Relaxed structures: SnS2

In SnS2, a fraction x of the S atoms was replaced by Se. Every composition used one cell of 18 atoms with 12 of these sites, and the atoms and the lattice relaxed.

SnS2 (C2/m), relaxed in r2SCAN+D3(BJ) (VASP):
{"group": "C2/m", "cell": {"a": 6.336, "b": 3.66, "c": 17.959, "beta": 96.75}, "sites": [["S", "4i", 0.139, 0, 0.4155], ["S", "4i", 0.1394, 0.5, 0.918], ["S", "4i", 0.249, 0, 0.7484], ["Sn", "2a", 0, 0, 0], ["Sn", "4i", 0.0549, 0.5, 0.6664]]}

SnS2 (C2/m), relaxed in rev-vdW-DF2 (VASP):
{"group": "C2/m", "cell": {"a": 6.384, "b": 3.688, "c": 17.736, "beta": 96.88}, "sites": [["S", "4i", 0.1387, 0.5, 0.9157], ["S", "4i", 0.1395, 0, 0.4183], ["S", "4i", 0.2499, 0.5, 0.2499], ["Sn", "2a", 0, 0, 0], ["Sn", "4i", 0.0553, 0.5, 0.6658]]}

Sn3Se2S4 (Cm), relaxed in r2SCAN+D3(BJ) (VASP):
{"group": "Cm", "cell": {"a": 36.381, "b": 3.719, "c": 6.426, "beta": 93.67}, "sites": [["S", "2a", 0.0385, 0.5, 0.185], ["S", "2a", 0.1283, 0.5, 0.8719], ["S", "2a", 0.2078, 0.5, 0.5657], ["S", "2a", 0.2079, 0, 0.0674], ["S", "2a", 0.2935, 0, 0.4308], ["S", "2a", 0.3729, 0, 0.1245], ["S", "2a", 0.4588, 0.5, 0.3219], ["S", "2a", 0.4591, 0, 0.8225], ["Se", "2a", 0.043, 0, 0.6861], ["Se", "2a", 0.1237, 0, 0.3691], ["Se", "2a", 0.2889, 0.5, 0.9278], ["Se", "2a", 0.3776, 0.5, 0.6274], ["Sn", "2a", 0.168, 0.5, 0.2174], ["Sn", "2a", 0.168, 0, 0.7203], ["Sn", "2a", 0.3332, 0.5, 0.2776], ["Sn", "2a", 0.3332, 0, 0.7776], ["Sn", "2a", 0.4987, 0, 0.5017], ["Sn", "2a", 0.4989, 0.5, 0.0053]]}

Sn3Se2S4 (Cm), relaxed in rev-vdW-DF2 (VASP):
{"group": "Cm", "cell": {"a": 35.813, "b": 3.751, "c": 6.479, "beta": 93.74}, "sites": [["S", "2a", 0.0398, 0.5, 0.1847], ["S", "2a", 0.1274, 0.5, 0.8724], ["S", "2a", 0.2093, 0.5, 0.5668], ["S", "2a", 0.2094, 0, 0.0687], ["S", "2a", 0.292, 0, 0.4305], ["S", "2a", 0.374, 0, 0.1248], ["S", "2a", 0.4575, 0.5, 0.3205], ["S", "2a", 0.4577, 0, 0.8216], ["Se", "2a", 0.0444, 0, 0.6857], ["Se", "2a", 0.1225, 0, 0.3696], ["Se", "2a", 0.2873, 0.5, 0.9272], ["Se", "2a", 0.3788, 0.5, 0.6275], ["Sn", "2a", 0.1682, 0.5, 0.2184], ["Sn", "2a", 0.1683, 0, 0.721], ["Sn", "2a", 0.333, 0.5, 0.2776], ["Sn", "2a", 0.333, 0, 0.7775], ["Sn", "2a", 0.4986, 0, 0.5009], ["Sn", "2a", 0.4988, 0.5, 0.0046]]}

Sn3Se4S2 (Cm), relaxed in r2SCAN+D3(BJ) (VASP):
{"group": "Cm", "cell": {"a": 36.89, "b": 3.775, "c": 6.523, "beta": 93.19}, "sites": [["S", "2a", 0.0387, 0.5, 0.1794], ["S", "2a", 0.2068, 0, 0.0651], ["S", "2a", 0.2933, 0, 0.4346], ["S", "2a", 0.4613, 0, 0.8197], ["Se", "2a", 0.0433, 0, 0.6796], ["Se", "2a", 0.1248, 0.5, 0.873], ["Se", "2a", 0.1249, 0, 0.3727], ["Se", "2a", 0.2112, 0.5, 0.5664], ["Se", "2a", 0.2888, 0.5, 0.9348], ["Se", "2a", 0.3751, 0, 0.1258], ["Se", "2a", 0.3753, 0.5, 0.6292], ["Se", "2a", 0.4567, 0.5, 0.3198], ["Sn", "2a", 0.168, 0.5, 0.2181], ["Sn", "2a", 0.168, 0, 0.7214], ["Sn", "2a", 0.3318, 0, 0.7786], ["Sn", "2a", 0.3323, 0.5, 0.2827], ["Sn", "2a", 0.5, 0.5, 0.9996], ["Sn", "2a", 0.5, 0, 0.4996]]}

Sn3Se4S2 (Cm), relaxed in rev-vdW-DF2 (VASP):
{"group": "Cm", "cell": {"a": 36.13, "b": 3.812, "c": 6.584, "beta": 93.34}, "sites": [["S", "2a", 0.0402, 0.5, 0.1811], ["S", "2a", 0.2083, 0.5, 0.5679], ["S", "2a", 0.2916, 0.5, 0.9329], ["S", "2a", 0.4598, 0, 0.8199], ["Se", "2a", 0.0449, 0, 0.6808], ["Se", "2a", 0.1234, 0, 0.3706], ["Se", "2a", 0.1234, 0.5, 0.8755], ["Se", "2a", 0.2132, 0, 0.0663], ["Se", "2a", 0.2869, 0, 0.4319], ["Se", "2a", 0.3766, 0.5, 0.627], ["Se", "2a", 0.3766, 0, 0.1263], ["Se", "2a", 0.4551, 0.5, 0.3196], ["Sn", "2a", 0, 0.5, 0.5004], ["Sn", "2a", 0, 0, 0.0004], ["Sn", "2a", 0.1678, 0, 0.7183], ["Sn", "2a", 0.1686, 0.5, 0.2228], ["Sn", "2a", 0.3317, 0.5, 0.2775], ["Sn", "2a", 0.3318, 0, 0.7807]]}

Sn6Se11S (Cm), relaxed in rev-vdW-DF2 (VASP):
{"group": "Cm", "cell": {"a": 36.377, "b": 3.856, "c": 6.667, "beta": 93.54}, "sites": [["S", "2a", 0.292, 0, 0.4312], ["Se", "2a", 0.044, 0, 0.6817], ["Se", "2a", 0.044, 0.5, 0.1813], ["Se", "2a", 0.1235, 0, 0.3765], ["Se", "2a", 0.1238, 0.5, 0.8735], ["Se", "2a", 0.2119, 0, 0.0734], ["Se", "2a", 0.2122, 0.5, 0.569], ["Se", "2a", 0.2874, 0.5, 0.9282], ["Se", "2a", 0.3756, 0, 0.1248], ["Se", "2a", 0.3759, 0.5, 0.6247], ["Se", "2a", 0.4555, 0, 0.8182], ["Se", "2a", 0.4555, 0.5, 0.3182], ["Sn", "2a", 0.1675, 0.5, 0.2231], ["Sn", "2a", 0.1684, 0, 0.7231], ["Sn", "2a", 0.3315, 0.5, 0.279], ["Sn", "2a", 0.3317, 0, 0.7744], ["Sn", "2a", 0.4997, 0.5, 0.9998], ["Sn", "2a", 0.4998, 0, 0.4999]]}

SnSe2 (C2/m), relaxed in r2SCAN+D3(BJ) (VASP):
{"group": "C2/m", "cell": {"a": 6.625, "b": 3.829, "c": 18.772, "beta": 96.74}, "sites": [["Se", "4i", 0.1385, 0.5, 0.9155], ["Se", "4i", 0.1406, 0, 0.4179], ["Se", "4i", 0.249, 0, 0.751], ["Sn", "2a", 0, 0, 0], ["Sn", "4i", 0.0541, 0.5, 0.6665]]}

SnSe2 (C2/m), relaxed in rev-vdW-DF2 (VASP):
{"group": "C2/m", "cell": {"a": 6.693, "b": 3.87, "c": 18.348, "beta": 96.97}, "sites": [["Se", "4i", 0.1374, 0.5, 0.912], ["Se", "4i", 0.1405, 0, 0.4219], ["Se", "4i", 0.2483, 0.5, 0.2461], ["Sn", "2a", 0, 0, 0], ["Sn", "4i", 0.0555, 0.5, 0.6658]]}
